Relaxed structures from a DFT study of interstitial H near the interface of HfO2/SiO2 on Si(110)

They can include metastable forms and reference structures, such as a clean host or a free molecule. Learned potentials proposed many of the starting structures, and made any amorphous part.

A periodic cell (H5Hf34O130Si122, charge -1), relaxed in r2SCAN:
291
Lattice="10.8885 0 0 0 11.549 0 -0.6497 0.8591 35.8661" pbc="T T T"
Si 2.432 5.866 0.136
Si 6.746 7.99 0.235
Si 2.618 9.88 0.173
Si 6.804 3.976 0.348
Si 8.054 6.016 0.267
Si 1.228 7.934 0.288
Si 7.941 10.058 0.282
Si 1.276 0.224 0.512
Si 6.54 0.4 0.504
Si 8.156 2.061 0.473
Si 2.604 2.153 0.459
Si 1.13 3.961 0.52
Si 3.961 5.972 2.055
Si 5.34 7.921 2.161
Si 3.924 9.816 2.186
Si 9.362 9.866 2.229
Si 5.391 4.077 2.271
Si 9.372 6 2.262
Si 10.769 7.935 2.261
Si 5.225 0.218 2.387
Si 10.811 0.175 2.414
Si 9.477 2.105 2.387
Si 3.964 2.188 2.362
Si 10.724 4.071 2.431
Si 2.624 5.997 4.094
Si 6.646 7.905 4.145
Si 6.672 0.195 4.234
Si 8.023 2.126 4.235
Si 6.695 4.081 4.223
Si 8.04 6.01 4.198
Si 1.222 7.905 4.195
Si 2.604 9.806 4.172
Si 8.029 9.817 4.183
Si 1.276 0.193 4.283
Si 2.575 2.166 4.255
Si 1.238 4.099 4.291
Si 5.309 0.206 6.142
Si 10.75 0.199 6.144
Si 3.96 2.144 6.149
Si 5.316 4.07 6.13
Si 3.941 5.987 6.081
Si 9.387 5.998 6.132
Si 5.308 7.901 6.084
Si 10.772 7.903 6.141
Si 3.96 9.822 6.114
Si 9.384 9.818 6.128
Si 9.394 2.137 6.164
Si 10.751 4.076 6.207
Si 1.246 0.198 8.024
Si 8.013 5.992 8.04
Si 6.63 7.896 8.023
Si 6.654 0.209 8.067
Si 2.596 2.136 8.067
Si 8.025 2.136 8.098
Si 1.231 4.056 8.135
Si 6.66 4.058 8.063
Si 2.603 5.97 8.059
Si 1.25 7.91 8.062
Si 2.608 9.829 8.06
Si 8 9.814 8.056
Si 9.431 6.003 9.911
Si 5.265 7.891 9.949
Si -0.173 11.731 9.867
Si 3.909 2.14 10.022
Si 9.421 2.126 10.015
Si 5.328 4.031 10.009
Si 3.933 5.935 10.03
Si -0.117 7.924 9.976
Si 3.926 9.831 10.036
Si 9.366 9.819 9.978
Si 5.289 11.756 9.986
Si -0.144 4.077 10.069
Si 2.374 2.17 11.846
Si 6.868 4.02 11.819
Si 8.1 5.999 11.803
Si 6.71 7.879 11.784
Si 1.131 11.731 11.759
Si 1.256 7.874 11.894
Si 6.683 11.771 11.87
Si 8.128 2.056 11.99
Si 2.557 5.943 11.987
Si 2.541 9.849 11.986
Si 8.048 9.821 11.95
Si 1.036 4.072 12.134
Si 5.378 4.097 13.54
Si 5.164 0.445 13.624
Si 3.834 2.342 13.596
Si 5.391 8.004 13.689
Si -0.121 11.702 13.715
Si 4.075 6.005 13.805
Si 9.288 5.994 13.812
Si -0.062 7.776 13.809
Si 4.114 9.928 13.777
Si 9.497 9.679 13.864
Si 9.23 1.885 14.134
Si 10.442 3.985 14.166
O 1.249 11.833 14.68
H 5.871 0.742 14.871
H 8.29 6.214 14.896
O 6.377 8.312 14.963
O 3.272 2.782 15.117
O 5.621 3.946 15.21
O 0.839 7.782 15.217
O 3.498 5.473 15.288
O 8.76 9.321 15.303
O 8.246 1.463 15.414
O 3.879 9.714 15.403
O 0.239 4.227 15.671
Si 4.09 4.026 15.853
Si 7.275 9.216 15.956
O 6.838 10.779 16.093
Si 1.241 11.521 16.258
O 0.423 10.132 16.396
Si 7.609 0.565 16.642
Si 0.921 8.605 16.604
Si 3.446 9.912 16.931
O 0.472 1.139 16.999
O 2.683 11.346 16.953
Si -0.171 4.488 17.209
O 2.423 8.671 17.205
O 9.36 5.374 17.347
O 4.019 3.911 17.435
O 7.174 8.489 17.373
O 6.523 1.397 17.533
O 8.775 11.613 17.649
O -0.047 8.008 17.719
O 10.367 3.143 18.027
O 1.011 5.243 18.014
O 4.524 9.932 18.134
Si 0.438 1.911 18.4
O 7.017 5.882 18.639
Si 8.606 5.75 18.711
O 1.897 2.3 18.996
Si 6.491 1.787 19.123
O 8.957 7.322 19.167
Hf 6.819 7.926 19.216
O 7.285 3.153 19.347
Si 10.457 7.985 19.274
Hf 3.627 3.711 19.364
Hf 9.084 11.1 19.523
O -0.143 0.988 19.635
Si 1.205 5.511 19.627
O 4.978 2.044 19.744
O 4.746 7.901 19.678
Si 4.209 9.479 19.69
O 2.791 5.55 19.841
O 7.684 9.607 19.91
O 7.231 0.596 19.986
O 0.545 6.95 20.029
O 10.354 9.426 19.999
O 8.966 4.976 20.087
O 2.708 9.799 20.138
O 0.531 4.324 20.484
O 4.994 4.786 20.495
Hf 6.964 4.54 20.736
O 5.212 10.111 20.786
O 6.686 6.721 21.025
Hf 1.573 1.444 21.068
O 2.96 2.94 21.128
Hf 4.473 6.641 21.464
O 9.005 11.278 21.551
Hf 6.888 10.764 21.665
O 3.136 12.017 21.792
Hf 10.055 4.642 21.939
Hf 4.552 2.094 21.992
O 3.05 7.95 22.017
O 0.685 11.189 22.007
O 6.348 3.053 22.064
O 9.513 7.444 22.142
Hf 2.451 9.982 22.162
Hf 9.961 9.434 22.299
O 8.035 5.019 22.518
O 7.759 9.202 22.633
O 5.608 12.005 22.648
O 9.388 2.876 22.714
O 0.957 2.172 22.796
O 3.391 5.554 22.799
Hf 7.699 7.102 22.858
O 0.493 5.521 22.992
O 0.921 8.769 22.974
O 5.575 7.378 23.134
Hf 10.077 0.881 23.241
Hf 1.757 6.951 23.467
O 3.74 2.884 23.712
Hf 7.519 2.906 23.786
O 3.739 9.988 23.773
O 8.155 0.952 23.852
O 9.758 10.515 23.943
O 5.993 4.621 24.467
Hf 4.022 4.815 24.552
O 6.23 10.118 24.636
Hf 4.888 11.667 24.592
Hf 1.833 2.334 24.706
Hf 4.842 8.482 24.692
O 6.029 1.83 24.846
O 8.307 6.603 24.76
O 3.303 7.072 24.844
O 0.086 1.232 25.012
O 3.023 0.778 25.161
O 2.053 4.308 25.212
O 0.661 6.839 25.349
Hf 8.144 10.584 25.473
O 7.947 3.454 25.686
O 5.866 7.028 26.006
O 9.456 9.154 25.966
Hf 7.126 5.357 26.094
Hf 9.743 7.301 26.1
O 8.741 12.146 26.523
O 3.908 5.358 26.632
O 4.452 9.168 26.613
O 5.147 11.776 26.632
O 1.522 2.128 26.847
Hf 6.432 2.209 26.797
Hf 1.767 5.688 26.773
O 4.379 2.576 27.032
Hf -0.199 12.144 27.053
O 7.243 10.027 27.162
O 1.574 10.886 27.205
Hf 3.155 0.84 27.316
O 8.572 6.123 27.341
O 6.264 4.132 27.491
Hf 4.459 7.28 27.472
O 0.151 4.738 27.567
O 2.426 7.527 27.604
O -0.182 7.522 27.96
Hf 5.595 10.245 28.107
Hf 1.126 9.092 28.196
O -0.391 1.786 28.545
Hf 4.356 4.052 28.451
O 2.455 4.624 28.475
O 10.353 10.471 28.46
O 6.371 1.436 28.707
Hf 1.087 3.084 28.718
O 3.823 11.242 28.817
O 5.381 8.4 28.912
Hf 9.814 5.785 28.994
O 4.907 5.961 29.018
O 2.8 1.986 29.155
O 8.181 11.531 29.693
O 8.231 4.883 29.792
Si 9.531 10.699 29.846
O 1.712 8.995 30.023
H 5.635 10.814 30.037
Si 7.277 1.247 30.073
O 0.196 4.424 30.113
O 4.772 3.256 30.314
Hf 4.386 0.854 30.422
O 8.313 2.424 30.421
O 9.035 9.282 30.351
O 9.814 6.892 30.648
Hf 5.364 7.154 30.614
O -0.335 11.423 30.881
Si 8.155 3.901 31.059
O 7.221 7.493 31.102
O 6.187 1.137 31.25
Si 8.758 7.964 31.21
O 3.98 8.362 31.302
Si 2.392 8.502 31.422
O 0.446 2.358 31.525
Si 0.058 3.938 31.666
Si 5.202 4.025 31.705
O 4.777 5.566 31.7
O 6.809 3.999 31.934
O 1.779 7.065 31.864
O 3.428 11.714 32.002
Si -0.118 0.923 32.069
O 9.406 4.128 32.102
O 2.013 9.54 32.603
O 1.112 4.672 32.651
O 4.44 3.141 32.844
O 9.005 8.395 32.761
O 9.369 1.139 32.864
Si 2.385 11.048 33.046
Si 1.305 6.217 33.136
O 1.014 11.907 33.063
O -0.152 6.657 33.662
Si 9.608 7.716 34.066
Si 9.008 1.168 34.432
Si 4.37 3.097 34.444
O 2.302 6.425 34.431
O 2.834 10.944 34.629
O 8.206 11.355 34.835
O 8.194 2.509 34.875
O 2.824 3.105 34.927
O 8.464 6.907 34.88
H 5.181 8.805 34.92
O 5.041 1.725 35.02
O 5.121 4.443 34.984
O -0.605 8.866 34.994
O -0.476 1.244 35.194
H -0.474 4.635 35.256

A periodic cell (H5Hf34O130Si122, charge -1), relaxed in r2SCAN:
291
Lattice="10.8885 0 0 0 11.549 0 -0.6497 0.8591 35.8661" pbc="T T T"
Si 2.401 5.85 0.14
Si 8.028 6.023 0.215
Si 6.712 7.991 0.241
Si 2.562 9.863 0.229
Si 6.785 3.97 0.308
Si 1.185 7.915 0.274
Si 7.921 10.047 0.309
Si 1.253 0.226 0.547
Si 6.512 0.387 0.496
Si 2.601 2.139 0.45
Si 8.126 2.051 0.474
Si 1.112 3.938 0.522
Si 3.933 5.967 2.055
Si 5.376 4.079 2.244
Si 9.345 5.986 2.227
Si 5.311 7.915 2.167
Si 10.735 7.921 2.249
Si 3.894 9.808 2.212
Si 9.339 9.859 2.248
Si 5.196 0.212 2.379
Si 10.78 0.174 2.436
Si 9.445 2.101 2.392
Si 3.95 2.19 2.356
Si 10.701 4.06 2.428
Si 2.601 5.992 4.094
Si 6.625 7.898 4.145
Si 6.647 0.191 4.228
Si 7.995 2.124 4.237
Si 2.556 2.167 4.248
Si 6.671 4.08 4.207
Si 8.021 6.003 4.177
Si 1.196 7.898 4.185
Si 2.576 9.802 4.187
Si 8.004 9.813 4.194
Si 1.255 0.194 4.294
Si 1.214 4.096 4.289
Si 5.287 0.207 6.138
Si 3.94 2.145 6.144
Si 5.295 4.072 6.12
Si 3.919 5.987 6.081
Si 9.365 5.997 6.118
Si 5.288 7.898 6.084
Si 10.75 7.901 6.133
Si 3.94 9.82 6.12
Si 9.366 9.818 6.132
Si 10.73 0.202 6.152
Si 9.372 2.138 6.164
Si 10.731 4.076 6.206
Si 1.23 0.203 8.027
Si 7.996 5.994 8.031
Si 6.613 7.899 8.021
Si 6.635 0.213 8.062
Si 2.58 2.14 8.066
Si 8.006 2.14 8.097
Si 1.213 4.059 8.133
Si 6.641 4.062 8.054
Si 2.585 5.973 8.059
Si 1.232 7.912 8.054
Si 2.59 9.831 8.063
Si 7.982 9.818 8.058
Si 9.415 6.007 9.903
Si 5.251 7.897 9.948
Si 10.7 11.739 9.869
Si 3.895 2.148 10.021
Si 9.405 2.133 10.013
Si 5.314 4.039 10.005
Si 3.918 5.942 10.03
Si -0.134 7.929 9.966
Si 3.912 9.838 10.036
Si 9.351 9.827 9.977
Si 5.273 11.764 9.983
Si -0.158 4.083 10.068
Si 6.854 4.032 11.815
Si 8.092 6.007 11.801
Si 6.703 7.887 11.779
Si 1.118 11.745 11.76
Si 2.366 2.182 11.851
Si 1.244 7.881 11.88
Si 8.035 9.833 11.949
Si 6.668 11.781 11.868
Si 8.113 2.067 11.987
Si 2.548 5.953 11.991
Si 2.522 9.858 11.981
Si 1.025 4.083 12.132
Si 5.368 4.107 13.541
Si 5.147 0.451 13.622
Si 3.824 2.354 13.604
Si 5.386 8.017 13.682
Si -0.13 11.728 13.717
Si 4.068 6.017 13.812
Si 9.283 6.013 13.812
Si -0.069 7.799 13.796
Si 4.1 9.932 13.765
Si 9.493 9.702 13.858
Si 9.217 1.909 14.13
Si 10.437 4.004 14.166
O 1.24 11.875 14.679
H 5.857 0.728 14.872
H 8.282 6.235 14.894
O 6.377 8.348 14.946
O 3.271 2.795 15.129
O 5.62 3.958 15.21
O 0.852 7.82 15.19
O 3.499 5.486 15.298
O 8.763 9.345 15.3
O 8.228 1.495 15.407
O 3.872 9.704 15.392
O 0.244 4.24 15.668
Si 4.093 4.039 15.863
Si 7.276 9.24 15.948
O 6.846 10.802 16.106
Si 1.257 11.552 16.256
O 0.433 10.166 16.39
Si 7.609 0.597 16.644
Si 0.923 8.634 16.582
Si 3.451 9.92 16.92
O 2.707 11.364 16.931
O 0.512 1.17 17.021
Si -0.148 4.509 17.209
O 2.416 8.692 17.207
O 4.032 3.925 17.446
O 9.381 5.39 17.351
O 7.174 8.496 17.356
O 6.521 1.421 17.54
O 8.792 11.667 17.64
O -0.062 8.027 17.677
O 10.4 3.17 18.041
O 1.041 5.268 18
O 4.534 9.937 18.119
Si 0.474 1.942 18.422
O 7.031 5.908 18.63
Si 8.619 5.77 18.709
O 1.929 2.337 19.024
Si 6.498 1.818 19.129
O 8.973 7.345 19.159
Hf 6.838 7.954 19.205
Si 10.472 8.011 19.236
O 7.289 3.189 19.34
Hf 3.651 3.723 19.38
Hf 9.108 11.147 19.511
Si 1.238 5.548 19.611
O -0.112 1.022 19.652
O 4.764 7.922 19.683
Si 4.229 9.502 19.682
O 4.991 2.069 19.765
O 2.821 5.578 19.841
O 7.712 9.645 19.867
O 7.255 0.633 19.988
O 0.581 6.995 19.988
O 10.38 9.455 19.961
O 8.978 5.005 20.091
O 2.736 9.835 20.142
O 0.555 4.373 20.479
O 5.013 4.809 20.517
Hf 6.984 4.566 20.741
O 5.246 10.139 20.76
O 6.708 6.737 21.011
Hf 1.601 1.488 21.109
O 2.99 2.982 21.166
Hf 4.486 6.664 21.465
O 9.037 11.301 21.538
Hf 6.912 10.794 21.645
O 3.17 12.054 21.801
Hf 10.088 4.697 21.938
O 3.075 7.985 22.017
O 0.718 11.213 22.006
Hf 4.57 2.136 22.052
O 6.38 3.078 22.06
O 9.56 7.431 22.089
Hf 9.999 9.432 22.219
Hf 2.495 10.019 22.167
O 8.063 5.041 22.551
O 7.813 9.204 22.55
O 5.643 12.029 22.638
O 9.464 2.901 22.687
O 3.39 5.599 22.827
Hf 7.733 7.147 22.817
O 1.023 2.156 22.876
O 0.537 5.55 22.994
O 0.942 8.802 22.954
O 5.606 7.433 23.105
Hf 10.143 0.891 23.264
Hf 1.767 7.003 23.478
Hf 7.581 2.938 23.75
O 3.725 2.906 23.769
O 3.8 10.044 23.761
O 8.225 1.001 23.861
O 9.771 10.467 23.889
O 5.943 4.723 24.434
Hf 3.974 4.863 24.585
O 6.339 10.134 24.552
Hf 5.024 11.684 24.62
Hf 4.891 8.52 24.66
O 6.028 1.923 24.766
Hf 1.902 2.282 24.818
O 8.312 6.842 24.77
O 3.309 7.18 24.838
O 0.155 1.126 25.05
O 3.172 0.743 25.303
O 2.053 4.272 25.321
O 0.634 6.807 25.358
Hf 8.313 10.488 25.406
O 7.946 3.557 25.633
Hf 7.114 5.493 26.002
O 5.8 7.087 26.006
O 9.903 9.307 26.11
Hf 9.786 7.401 26.157
O 8.751 12.013 26.495
O 4.567 9.319 26.602
Hf 6.44 2.351 26.737
O 3.829 5.478 26.67
O 5.465 11.815 26.654
O 1.602 1.994 26.91
Hf 1.693 5.744 26.872
O 7.401 9.524 26.91
Hf -0.211 12.04 27.132
O 4.381 2.537 27.198
O 6.179 4.314 27.349
O 8.554 6.138 27.326
Hf 3.238 0.714 27.436
Hf 4.388 7.44 27.484
O 1.658 10.825 27.457
O 0.127 4.617 27.567
O 2.393 7.611 27.645
O -0.108 7.297 27.981
Hf 5.972 10.219 27.963
O -0.509 1.845 28.447
Hf 4.383 4.199 28.39
Hf 0.859 9.119 28.382
O 2.44 4.546 28.488
O 6.752 1.84 28.586
O 10.241 10.558 28.559
Hf 1.051 3.009 28.695
Hf 9.737 5.561 28.945
O 5.41 8.546 28.933
O 4.873 6.096 29.015
O 4.337 11.403 28.987
O 2.61 1.753 29.262
O 7.791 11.183 29.265
O 8.272 4.426 29.674
Si 7.248 1.069 29.899
O 0.218 4.288 30.134
O 9.398 8.949 30.053
O 1.677 8.985 30.122
Si 9.273 10.597 30.067
O 4.647 3.273 30.285
Hf 4.098 1.091 30.562
O 8.374 1.978 30.613
Hf 5.396 7.217 30.607
O 9.722 6.563 30.662
O -0.364 11.494 30.765
O 6.014 0.843 30.912
Si 8.2 3.547 31.021
O 7.269 7.571 30.991
Si 8.856 7.839 31.101
O 3.979 8.342 31.334
H 8.474 10.673 31.349
Si 2.387 8.452 31.482
O 0.52 2.264 31.651
Si 0.073 3.827 31.692
Si 5.228 3.992 31.664
O 4.961 5.56 31.687
O 6.809 3.724 31.823
O 1.784 6.996 31.881
Si -0.171 0.837 32.073
O 9.395 3.931 32.075
O 3.299 11.72 32.107
O 9.12 8.348 32.627
O 1.081 4.621 32.68
O 2.053 9.429 32.725
O 4.425 3.1 32.792
O 9.35 1.099 32.907
Si 2.299 10.973 33.129
O 0.864 11.699 33.109
Si 1.283 6.163 33.155
O -0.168 6.607 33.693
Si 9.603 7.712 34.005
Si 4.361 3.064 34.411
O 2.286 6.382 34.444
Si 9 1.149 34.461
O 2.785 10.941 34.698
O 8.39 6.969 34.788
O 8.161 2.485 34.882
O 2.821 3.077 34.91
O 5.123 4.413 34.926
H 5.149 8.828 34.925
O 8.212 11.333 34.883
O 5.04 1.698 34.984
O -0.621 8.855 34.952
O -0.494 1.278 35.234
H -0.497 4.609 35.264

A periodic cell (H5Hf34O130Si122, charge -1), relaxed in r2SCAN:
291
Lattice="10.8885 0 0 0 11.549 0 -0.6497 0.8591 35.8661" pbc="T T T"
Si 2.313 5.946 0.117
Si 7.99 6.02 0.204
Si 6.662 7.984 0.214
Si 2.516 9.879 0.239
Si 6.729 3.973 0.278
Si 1.063 7.98 0.255
Si 7.859 10.043 0.279
Si 8.072 2.053 0.443
Si 2.53 2.173 0.404
Si 1.201 0.246 0.528
Si 6.463 0.381 0.497
Si 1.063 3.996 0.455
Si 3.869 5.999 2.031
Si 5.311 4.098 2.211
Si 9.284 5.995 2.227
Si 5.268 7.928 2.151
Si 10.663 7.939 2.248
Si 3.846 9.818 2.216
Si 9.283 9.879 2.225
Si 3.884 2.207 2.32
Si 5.138 0.23 2.373
Si 10.74 0.186 2.426
Si 9.406 2.114 2.356
Si 10.66 4.079 2.382
Si 2.553 6.005 4.078
Si 6.581 7.909 4.131
Si 6.598 0.21 4.216
Si 7.953 2.14 4.207
Si 2.51 2.178 4.228
Si 6.614 4.09 4.179
Si 7.971 6.009 4.175
Si 1.144 7.908 4.171
Si 2.529 9.809 4.187
Si 7.953 9.832 4.174
Si 1.212 0.204 4.285
Si 1.166 4.106 4.257
Si 5.246 0.216 6.13
Si 10.688 0.21 6.141
Si 9.329 2.147 6.142
Si 3.897 2.153 6.127
Si 5.254 4.077 6.103
Si 3.877 5.993 6.065
Si 9.322 6.001 6.111
Si 5.249 7.904 6.074
Si 10.706 7.907 6.122
Si 3.901 9.826 6.114
Si 9.322 9.826 6.114
Si 10.691 4.082 6.183
Si 1.192 0.204 8.017
Si 6.605 4.063 8.037
Si 2.55 5.975 8.047
Si 7.961 5.994 8.026
Si 1.195 7.914 8.042
Si 6.578 7.899 8.012
Si 7.946 9.82 8.045
Si 6.6 0.216 8.051
Si 2.543 2.142 8.053
Si 7.972 2.142 8.082
Si 1.177 4.061 8.114
Si 2.555 9.833 8.057
Si 9.384 6.003 9.898
Si 5.223 7.892 9.944
Si 10.67 11.735 9.863
Si 3.865 2.145 10.008
Si 9.374 2.13 10.001
Si 5.285 4.035 9.991
Si 3.888 5.938 10.019
Si -0.164 7.925 9.959
Si 3.883 9.834 10.029
Si 9.32 9.823 9.965
Si 5.245 11.761 9.975
Si 10.7 4.079 10.055
Si 2.342 2.172 11.842
Si 6.829 4.023 11.803
Si 8.068 5.998 11.8
Si 6.677 7.878 11.778
Si 1.097 11.734 11.751
Si 1.22 7.874 11.872
Si 8.011 9.824 11.942
Si 6.645 11.773 11.859
Si 8.09 2.059 11.982
Si 2.523 5.945 11.983
Si 2.503 9.849 11.978
Si 1.002 4.073 12.119
Si 5.343 4.096 13.527
Si 5.131 0.439 13.619
Si 3.803 2.339 13.596
Si 5.365 8.002 13.687
Si -0.142 11.707 13.712
Si 4.043 6.004 13.807
Si 9.264 5.996 13.81
Si -0.086 7.782 13.791
Si 9.474 9.684 13.849
Si 4.084 9.922 13.764
Si 9.207 1.89 14.123
Si 10.424 3.987 14.16
O 1.228 11.844 14.678
H 5.848 0.715 14.867
H 8.269 6.219 14.898
O 6.351 8.32 14.962
O 3.255 2.778 15.125
O 5.605 3.944 15.196
O 0.837 7.798 15.187
O 3.481 5.468 15.297
O 8.745 9.322 15.292
O 8.233 1.462 15.411
O 3.862 9.702 15.394
O 0.244 4.216 15.66
Si 4.081 4.021 15.853
Si 7.263 9.214 15.95
O 6.834 10.777 16.109
Si 1.245 11.524 16.254
O 0.422 10.137 16.395
Si 7.615 0.561 16.644
Si 0.92 8.607 16.581
Si 3.444 9.903 16.924
O 2.689 11.341 16.943
O 0.497 1.142 17.016
Si -0.134 4.484 17.203
O 2.415 8.667 17.202
O 4.034 3.901 17.439
O 9.397 5.367 17.353
O 7.182 8.477 17.366
O 6.538 1.395 17.544
O 8.792 11.617 17.644
O -0.053 7.997 17.686
O 10.417 3.15 18.045
O 1.058 5.242 17.995
O 4.529 9.918 18.123
Si 0.482 1.913 18.417
O 7.056 5.871 18.645
Si 8.645 5.736 18.718
O 1.944 2.294 19.015
Si 6.527 1.782 19.132
O 8.994 7.31 19.174
Hf 6.865 7.918 19.211
Si 10.492 7.982 19.249
O 7.323 3.148 19.353
Hf 3.669 3.697 19.372
Hf 9.128 11.107 19.514
Si 1.258 5.518 19.607
O -0.101 0.99 19.65
O 4.794 7.9 19.686
Si 4.249 9.478 19.688
O 5.018 2.037 19.763
O 2.843 5.548 19.834
O 7.73 9.603 19.9
O 7.276 0.594 19.992
O 0.603 6.963 19.995
O 10.399 9.426 19.973
O 9.009 4.964 20.094
O 2.753 9.793 20.155
O 0.583 4.339 20.476
O 5.04 4.771 20.509
Hf 7.013 4.529 20.748
O 5.259 10.121 20.772
O 6.73 6.706 21.028
Hf 1.628 1.438 21.091
O 3.011 2.936 21.149
Hf 4.526 6.63 21.459
O 9.059 11.268 21.545
Hf 6.94 10.757 21.657
O 3.195 12.01 21.816
Hf 10.113 4.629 21.939
Hf 4.603 2.089 22.012
O 3.12 7.949 22.032
O 0.743 11.178 22.01
O 6.406 3.041 22.078
O 9.574 7.429 22.106
Hf 2.515 9.973 22.177
Hf 10.022 9.417 22.256
O 8.099 5.008 22.531
O 7.822 9.19 22.617
O 9.462 2.854 22.712
O 5.674 12 22.663
O 1.036 2.149 22.835
O 3.437 5.546 22.803
Hf 7.769 7.098 22.844
O 0.55 5.514 22.992
O 0.975 8.754 22.961
O 5.639 7.371 23.134
Hf 10.162 0.86 23.261
Hf 1.81 6.943 23.473
O 3.801 2.87 23.743
Hf 7.59 2.876 23.787
O 3.802 9.981 23.799
O 8.237 0.935 23.867
O 9.824 10.473 23.914
O 6.03 4.627 24.465
Hf 4.061 4.827 24.561
O 6.31 10.094 24.637
Hf 4.974 11.649 24.616
Hf 4.918 8.456 24.683
Hf 1.925 2.292 24.769
O 8.376 6.663 24.759
O 3.373 7.069 24.841
O 6.101 1.819 24.88
O 0.203 1.152 25.032
O 3.14 0.771 25.264
O 2.132 4.272 25.278
O 0.737 6.797 25.349
Hf 8.28 10.516 25.437
O 8.029 3.47 25.662
O 5.911 7.032 26.023
O 9.683 9.177 26.007
Hf 7.194 5.379 26.051
Hf 9.843 7.304 26.129
O 8.889 12.038 26.477
O 4.574 9.181 26.643
O 3.965 5.368 26.668
O 5.234 11.723 26.656
Hf 6.542 2.222 26.822
Hf 1.795 5.683 26.834
O 1.63 2.053 26.905
O 7.381 9.87 27.115
Hf -0.104 12.079 27.09
O 4.501 2.483 27.271
O 8.609 6.134 27.328
O 1.765 10.814 27.345
Hf 3.258 0.771 27.444
O 6.333 4.157 27.448
Hf 4.531 7.3 27.529
O 0.2 4.679 27.564
O 2.517 7.513 27.637
O -0.048 7.41 27.955
Hf 5.746 10.189 28.006
Hf 1.172 9.049 28.302
Hf 4.457 4.153 28.426
O 6.912 1.266 28.517
O -0.439 1.823 28.464
O 2.515 4.546 28.498
O -0.417 10.487 28.529
Hf 1.06 3.077 28.72
Hf 9.75 5.706 29.015
O 5.038 5.994 29.039
O 5.357 8.472 29.017
O 4.271 11.397 29.041
O 2.631 1.813 29.29
O 8.248 4.589 29.682
Si 7.407 1.023 30.045
O 1.996 9.078 30.024
Si 9.825 10.656 30.039
O 8.319 11.247 29.982
H 7.781 8.923 30.082
O 0.197 4.39 30.153
O 4.746 3.219 30.291
O 9.523 6.886 30.497
Hf 4.146 1.112 30.603
O 8.281 2.222 30.65
Hf 5.368 7.151 30.736
O 9.936 9.252 30.746
O -0.113 11.72 30.822
O 6.066 0.788 30.92
Si 8.132 3.779 31.062
Si 8.593 8.142 31.067
O 7.149 7.182 31.337
O 4.088 8.435 31.541
Si 2.497 8.571 31.492
Si 0.034 4.001 31.737
Si 5.155 4.021 31.695
O 4.632 5.513 31.693
O 0.517 2.459 31.805
O 1.81 7.133 31.807
O 6.753 3.963 31.885
O 9.355 4.132 32.098
Si -0.08 0.998 32.185
O 3.345 11.792 32.169
O 1.034 4.823 32.692
O 8.707 8.5 32.72
O 1.981 9.57 32.652
O 4.413 3.027 32.776
O 9.348 1.09 32.89
Si 1.225 6.383 33.098
Si 2.326 11.052 33.175
O 0.945 11.888 33.24
O -0.242 6.88 33.505
Si 9.448 7.853 33.955
Si 8.921 1.146 34.438
Si 4.31 3.042 34.398
O 2.196 6.583 34.411
O 2.801 10.908 34.738
O 8.083 2.491 34.832
O 8.104 11.341 34.821
O 2.763 3.08 34.868
O 5.071 4.399 34.895
O 8.428 6.942 34.852
H 5.091 8.825 34.905
O 10.139 8.964 34.948
O 4.972 1.681 34.994
H -0.546 4.698 35.19
O -0.608 1.258 35.268
